Relaxed structures from a DFT study of an O vacancy near the interface of SiO2 on Si3N4

They can include metastable forms and reference structures, such as a clean host or a free molecule. Learned potentials proposed many of the starting structures, and made any amorphous part.

A periodic cell (H22N162O149Si194, charge -1, net moment 1 μB), relaxed in HSE06:
527
Lattice="11.3 11.3 0 -11.3 11.3 0 0.0291 0.0511 25.4063" pbc="T T T"
O -4.988 10.124 0.154
O 6.31 10.16 0.165
Si -4.476 8.591 0.251
Si 6.843 8.632 0.266
Si -8.082 9.739 0.32
Si 3.183 9.743 0.323
O 10.465 10.578 0.336
H -1.36 12.457 0.288
O -2.213 17.086 0.307
N 1.787 17.778 0.339
O -2.273 5.807 0.413
N 1.787 6.474 0.367
Si -1.563 13.901 0.356
N -0.593 19.159 0.404
N -0.599 7.822 0.453
O -1 10.511 0.452
Si -1.683 2.233 0.711
O 4.95 5.955 0.832
N -7.122 8.364 0.819
N 4.157 8.39 0.846
O 4.957 17.205 0.781
O -0.233 2.934 0.947
N 1.641 9.277 0.872
O -0.137 14.535 0.904
N 1.667 20.574 0.867
Si 1.017 13.369 1
Si 1.137 2.013 1.061
N -7.515 11.148 1.094
N 3.766 11.152 1.093
Si -5.227 16.126 1.124
Si 6.08 16.086 1.092
N -3.01 3.082 1.307
Si 3.46 3.823 1.338
Si -5.768 10.926 1.291
Si 5.493 10.916 1.296
Si 3.418 15.075 1.284
Si -1.294 6.582 1.437
N -2.868 14.176 1.38
Si -1.293 17.899 1.387
N 6.251 12.341 1.632
N -5.036 12.368 1.581
O 2.489 13.775 1.569
O 2.535 2.535 1.68
N -6.233 14.83 1.735
N 5.039 14.793 1.706
N -4.702 7.936 1.837
N 6.605 7.947 1.841
Si 10.605 11.116 1.895
N 9.246 12.159 1.851
N -0.087 5.497 2.03
Si 1.526 6.132 1.988
Si -0.9 11.091 2.011
N -0.089 16.864 2.029
Si 1.533 17.438 1.962
Si 7.757 12.892 2.096
N 0.663 0.873 2.216
N 0.438 12.286 2.195
Si -3.467 12.716 2.182
N 2.695 16.227 2.31
N 2.705 4.953 2.352
N -4.229 5.267 2.44
Si -6.278 8.424 2.383
Si 5.018 8.427 2.395
N -4.153 16.54 2.404
N -2.396 11.556 2.534
Si 1.291 9.195 2.577
Si 1.311 20.495 2.568
Si -5.755 13.459 2.697
Si 5.493 13.463 2.723
Si -3.284 3.892 2.807
N -6.094 10.059 2.802
N 5.194 10.068 2.812
Si -3.245 15.108 2.776
N -2.17 7.069 2.909
N -0.28 9.751 2.909
Si -7.534 11.031 2.881
Si 3.741 11.034 2.887
Si -3.909 18.185 2.948
N -2.164 18.395 2.878
H -1.021 20.332 2.937
N -0.317 21.057 2.855
Si -3.926 6.908 2.957
N 1.493 7.54 3.086
H -0.996 9.065 3.107
N 1.505 18.851 3.072
N -4.24 13.837 3.421
N 7.05 13.852 3.421
Si -0.324 15.934 3.45
Si -0.326 4.611 3.474
H 3.564 6.958 3.497
N -8.915 10.191 3.505
N 2.367 10.209 3.499
H 3.583 18.242 3.501
N -6.991 12.577 3.621
N 4.279 12.577 3.629
N -1.824 3.847 3.744
N -6.904 7.5 3.702
N 4.387 7.498 3.705
N 0.873 14.751 3.746
N -1.808 15.188 3.722
Si 0.709 1.686 3.829
N 0.866 3.416 3.756
H -1.619 12.479 3.828
Si 0.619 13.032 3.82
Si 2.374 15.546 3.839
Si 2.37 4.233 3.861
H -1.566 1.883 4.102
N -0.837 1.278 4.445
Si -1.66 6.709 4.543
N -0.882 12.673 4.536
Si -1.654 18.005 4.526
N 6.811 7.341 4.571
N -4.483 7.367 4.585
N -0.136 17.317 4.65
N 2.397 5.659 4.744
N -0.151 5.996 4.656
Si 1.333 6.917 4.728
N 2.425 16.979 4.713
Si 1.344 18.225 4.715
N -9.337 12.438 4.9
N 1.913 12.46 4.88
N 3.419 3.521 5.007
N 3.422 14.829 4.99
N -2.874 5.547 5.134
Si -9.404 10.715 5.09
Si 1.861 10.736 5.085
Si -7.766 13.158 5.092
Si 3.481 13.164 5.094
N -2.848 16.845 5.138
Si -6.064 7.206 5.162
Si 5.232 7.194 5.161
H -3.89 13.754 5.186
H 7.409 13.756 5.202
Si -2.259 15.286 5.428
Si -2.28 4.014 5.461
N 0.32 10.401 5.706
N 0.327 21.712 5.668
Si -1.014 11.623 5.806
Si 10.282 11.605 5.774
N -2.057 19.088 5.825
Si -3.525 6.847 5.929
N -2.046 7.775 5.855
Si 3.302 16.29 5.948
Si -3.52 18.133 5.918
Si 3.298 4.983 5.966
N 4.855 5.661 6.027
N -3.264 14.02 5.96
N 8.059 13.998 5.959
N 4.86 16.966 6.024
N 1.85 7.694 6.215
N -8.229 10.141 6.237
N 3.056 10.148 6.223
N 1.863 18.998 6.207
N -2.371 10.681 6.295
N 8.917 10.682 6.266
H -0.434 16.261 6.339
H -0.457 4.99 6.36
H -5.743 10.665 6.419
H 5.539 10.67 6.426
N 5.054 8.274 6.548
N -6.237 8.275 6.558
N -1.109 15.563 6.63
N -1.125 4.287 6.651
N -7.121 12.829 6.68
N 4.155 12.83 6.669
Si -7.945 8.523 6.793
Si 3.343 8.53 6.785
Si -2.007 9.084 6.899
Si -2.016 20.381 6.879
Si -7.016 11.128 6.962
Si 4.261 11.131 6.959
N -0.571 0.848 7.313
N 2.276 5.171 7.382
N -4.306 6.553 7.405
Si 0.351 10.633 7.4
N -0.57 12.145 7.352
N 2.273 16.468 7.36
Si -5.514 16.569 7.433
Si 5.784 16.571 7.431
N -4.309 17.856 7.395
Si 0.353 21.935 7.371
Si -3.835 13.792 7.543
Si 7.463 13.787 7.547
N 6.058 14.841 7.642
Si 1.83 6.795 7.744
N -3.608 9.161 7.748
N 7.684 9.164 7.729
Si 7.974 10.894 7.733
N -5.244 14.845 7.663
Si 1.831 18.092 7.731
Si -4.975 8.137 7.85
Si 6.317 8.137 7.838
Si -3.319 10.896 7.751
N -4.506 12.168 7.92
N 6.79 12.168 7.906
N -0.547 20.583 7.943
N -0.546 9.277 7.972
N -9.67 11.505 8.134
Si -6.624 13.842 8.08
Si 4.669 13.841 8.063
Si -1.046 3.79 8.243
N 1.629 11.505 8.161
Si -1.046 15.087 8.227
N 0.586 3.153 8.277
N 3.162 7.701 8.322
N 0.587 14.451 8.287
N 3.166 18.989 8.322
Si 0.532 1.49 8.403
Si 0.534 12.79 8.437
N -2.376 2.715 8.505
N -2.378 14.018 8.51
Si 1.957 4.061 8.632
Si 1.957 15.364 8.618
N -7.085 10.841 8.692
N 4.208 10.842 8.692
N 4.898 5.547 8.85
N -8.034 14.385 8.877
N 3.263 14.384 8.861
N 4.898 16.839 8.85
N 0.589 18.254 8.934
N 0.593 6.951 8.956
N -2.426 11.169 9.195
N 8.871 11.163 9.173
Si -5.638 11.669 9.228
Si 5.657 11.668 9.218
Si 0.246 8.603 9.312
Si 0.242 19.905 9.288
Si 4.295 7.023 9.431
Si -8.703 10.969 9.42
Si 2.595 10.97 9.442
Si 4.299 18.317 9.432
N -5.683 8.147 9.462
N 5.613 8.153 9.454
N -1.073 4.854 9.59
Si -1.895 12.765 9.587
Si 9.411 12.754 9.569
N -1.074 16.161 9.57
H -6.028 16.292 9.61
H 5.268 16.279 9.609
N -6.209 13.154 9.705
N 5.091 13.157 9.687
N 1.697 9.549 9.88
N 1.695 20.85 9.856
N -0.211 1.255 9.961
N -0.214 12.575 10.001
H -1.934 4.858 10.115
H -1.936 16.166 10.093
N 1.71 4.823 10.169
Si 0.252 5.737 10.206
N 1.715 16.136 10.153
Si 0.25 17.04 10.188
N -4.837 10.651 10.299
N 6.462 10.654 10.289
Si -7.733 13.597 10.408
Si 3.565 13.6 10.392
Si -3.254 11.185 10.675
Si 8.049 11.18 10.66
N -8.889 12.294 10.659
N 2.412 12.3 10.677
Si -5.428 9.139 10.836
Si 5.864 9.144 10.83
N -0.385 8.684 10.907
N -0.387 19.983 10.883
N 3.866 6.499 11.027
N -2.864 12.88 10.988
N 8.45 12.871 10.972
N 3.866 17.8 11.027
H -2.491 18.34 11.026
H -2.49 7.042 11.052
Si 2.936 5.025 11.343
Si 2.932 16.331 11.335
Si 0.664 0.854 11.354
Si 0.651 12.165 11.398
Si 1.182 9.216 11.476
Si 1.182 20.51 11.453
N -7.619 14.78 11.703
N 3.704 14.796 11.666
N -0.123 6.248 11.846
Si -1.313 7.538 11.777
N -0.123 17.553 11.83
Si -1.317 18.837 11.754
O -4.251 8.74 11.92
O 7.046 8.735 11.903
N -6.821 9.176 11.908
N 4.47 9.18 11.907
N 8.714 10.744 12.207
N -2.594 10.753 12.225
Si -7.524 7.64 12.308
Si 3.771 7.64 12.311
N -10.339 10.674 12.264
N 0.961 10.68 12.294
N 2.046 8.014 12.402
N 2.049 19.317 12.393
Si -2.222 12.462 12.493
Si 9.107 12.453 12.472
N -0.494 1.589 12.58
N -0.535 12.867 12.646
O 2.249 5.42 12.775
O 2.239 16.716 12.769
Si 1.166 6.615 12.934
O -5.677 16.044 12.931
O 5.664 16.056 12.892
Si 1.163 17.919 12.923
Si -3.855 9.935 12.992
Si 7.447 9.927 12.975
N -5.199 11.066 13.032
N 6.1 11.051 13.017
Si -6.757 14.842 13.241
Si 4.597 14.836 13.175
N -1.668 8.17 13.328
Si -6.673 10.244 13.305
Si 4.612 10.251 13.305
N -1.681 19.467 13.304
H -1.114 8.999 13.51
O -8.017 11.128 13.508
O 3.267 11.139 13.536
O 5.485 13.546 13.493
H -1.116 20.287 13.496
O -5.875 13.549 13.582
N -6.617 7.054 13.736
N 4.673 7.059 13.745
O -3.241 12.936 13.69
O 8.083 12.91 13.668
Si 1.708 10.741 13.82
Si -9.579 10.755 13.78
Si -5.264 5.968 13.898
O -3.818 6.758 13.905
Si 6.543 12.437 13.921
Si -5.278 17.267 13.913
O -3.827 18.051 13.896
Si -4.779 12.451 13.951
Si 0.139 1.896 14.113
O 1.266 14.254 14.084
O 1.201 3.103 14.182
Si 0.103 13.145 14.187
O 0.865 6.874 14.519
Si -2.866 7.954 14.526
O 3.672 14.991 14.53
O 0.847 18.205 14.502
Si -2.872 19.249 14.508
O 3.615 3.75 14.6
N 7.582 9.445 14.626
N -3.713 9.45 14.642
O -10.341 11.889 14.603
O 1.569 9.403 14.679
O 0.87 11.8 14.681
O 1.531 20.742 14.669
N -6.429 9.548 14.886
N 4.858 9.553 14.885
O -1.018 2.175 15.181
Si -6.752 7.918 15.227
Si 4.54 7.924 15.235
O -5.101 5.159 15.305
O -0.961 13.547 15.335
Si 2.31 14.546 15.296
O -5.096 16.469 15.325
Si 2.26 3.315 15.404
O 6.398 11.842 15.438
Si 1.56 19.337 15.441
Si 1.564 8.007 15.466
O -4.888 11.845 15.464
Si -4.995 10.204 15.613
Si 6.301 10.201 15.597
O 3.083 7.613 15.841
O 3.076 18.93 15.796
O -2.158 19.087 15.947
O -2.167 7.78 15.97
O -8.856 13.208 16.236
O 2.446 13.18 16.216
O 1.608 15.731 16.18
O -5.649 7.393 16.321
O 5.677 7.421 16.306
O 1.548 4.385 16.447
Si -4.952 5.961 16.698
O -0.789 17.069 16.74
Si -4.934 17.291 16.704
Si -1.029 1.996 16.778
O -0.778 5.794 16.809
O 0.846 8.235 16.885
O 0.887 19.556 16.886
Si -0.906 13.399 16.951
O 8.783 12.85 17.136
Si -1.98 6.785 17.226
O -5.115 9.987 17.219
O 6.192 9.972 17.205
Si 0.408 16.089 17.225
Si -1.954 18.091 17.199
O 0.117 0.975 17.256
O -3.454 6.09 17.304
O 0.151 12.26 17.334
O -3.433 17.407 17.305
Si 0.23 4.674 17.392
O -9.284 10.611 17.434
Si -9.576 12.223 17.355
Si 1.754 12.188 17.362
O -0.695 3.37 17.516
O 1.997 10.559 17.483
O -2.346 13.032 17.507
O -0.368 14.743 17.644
O 5.513 16.414 17.75
O -5.795 16.492 17.768
Si 1.228 9.25 18.105
Si 1.317 20.581 18.085
O 4.751 14.063 18.38
O -6.645 14.176 18.381
Si 8.02 13.085 18.529
O 1.082 16.756 18.518
Si -5.399 10.786 18.605
Si 5.884 10.767 18.585
O 7.331 14.549 18.588
O -1.561 18.798 18.621
O -1.611 7.473 18.656
O -6.821 11.543 18.746
O -4.31 11.942 18.741
O 6.886 11.996 18.683
O -9.005 12.872 18.727
O 2.337 12.86 18.709
O -4.067 14.575 18.671
Si 5.85 15.195 18.738
O -0.202 9.67 18.752
O 4.432 11.448 18.758
Si -3.295 13.164 18.794
Si -5.517 15.271 18.769
O -0.105 20.967 18.77
O 0.596 5.092 18.893
Si 3.886 12.926 19.139
Si -7.446 12.986 19.133
O 2.323 19.835 19.138
O 2.105 8.407 19.201
Si -1.255 20.118 19.543
Si -1.316 8.804 19.558
O 9.109 12.786 19.676
O -2.756 9.497 19.765
O 8.615 9.536 19.769
O -5.288 9.757 19.857
O 6.089 9.816 19.879
Si 1 16.493 20.124
O 3.832 6.593 20.245
O -2.48 13.03 20.179
O 5.756 15.872 20.189
O -5.582 15.973 20.208
O 4.041 17.97 20.232
O 1.974 15.22 20.392
Si 2.728 18.917 20.433
Si 0.738 4.975 20.498
Si 2.494 7.488 20.495
O 1.851 3.825 20.724
O -7.36 13.44 20.679
O 3.929 13.393 20.683
Si -3.984 9.684 20.82
Si 7.405 9.845 20.822
O 1.526 17.884 20.788
O 1.304 6.447 20.919
Si 4.827 5.649 21.127
O -0.714 8.688 21.071
Si 4.873 16.865 21.107
O -0.667 20.017 21.063
Si 9.007 12.283 21.21
O -0.643 4.546 21.289
O 7.691 11.336 21.435
Si 3.061 14.562 21.396
Si 3.138 3.262 21.523
Si -2.516 12.139 21.537
O -3.772 11.112 21.559
O -1.169 11.253 21.629
O 10.257 11.339 21.59
O 2.852 8.473 21.737
O -8.304 8.573 21.719
O -4.081 8.524 21.929
O 3.93 15.826 21.925
O -2.318 2.396 21.998
O 3.983 4.565 21.993
O 5.792 6.563 22.017
O 7.223 8.774 22.014
O -5.461 6.33 22.109
Si -0.448 21.239 22.14
Si -0.507 9.889 22.176
O 1.065 10.241 22.383
O -10.175 10.261 22.363
Si -1.256 3.543 22.454
O 2.345 13.806 22.601
O -2.652 13.142 22.785
O -8.641 13.768 22.818
Si -4.491 7.307 22.927
Si 6.758 7.495 22.906
O -0.269 14.21 22.865
O -0.011 2.677 22.985
Si -9.078 9.236 22.968
Si 2.152 9.207 22.986
O -2.435 15.722 23.341
O -3.178 6.465 23.359
O -3.229 18 23.394
Si -1.757 14.275 23.527
O -1.177 20.768 23.498
O -1.176 9.415 23.557
Si 1.182 14.32 23.572
Si 1.402 2.94 23.686
O -1.99 4.282 23.695
O 1.383 15.973 23.712
O 1.437 4.617 23.759
O 1.26 8.128 23.807
O 1.308 19.46 23.776
O 3.652 6.549 24.027
O 3.64 17.837 23.996
O 3.186 9.838 24.074
O -8.074 9.864 24.078
N -5.237 7.765 24.392
N 6.033 7.844 24.413
Si -3.077 16.745 24.409
Si -2.965 5.311 24.483
Si 2.519 5.504 24.601
Si 2.498 16.797 24.562
H 9.523 13.097 24.746
O 1.28 13.24 24.797
O 1.487 1.881 24.907
O -4.394 4.74 25.045
Si -6.64 7.152 25.135
Si -1.41 9.206 25.144
O 3.305 15.521 25.148
O -4.43 16.11 25.071
Si -1.365 20.559 25.087
O 3.333 4.236 25.197
Si 4.655 7.19 25.168
O -2.91 8.721 25.301
Si 1.048 7.985 25.4
O 8.419 8.862 25.365
Si 1.071 19.296 25.368
